Relaxed crystal structures

Hf2Al (I4/mcm), relaxed in PBEsol:
{"group": "I4/mcm", "cell": {"a": 6.77, "c": 5.178}, "sites": [["Hf", "8h", 0.151, 0.651, 0], ["Al", "4a", 0, 0, 0.25]]}

Hf2In (I4/mcm), relaxed in r2SCAN:
{"group": "I4/mcm", "cell": {"a": 6.986, "c": 5.479}, "sites": [["Hf", "8h", 0.1479, 0.6479, 0], ["In", "4a", 0, 0, 0.25]]}
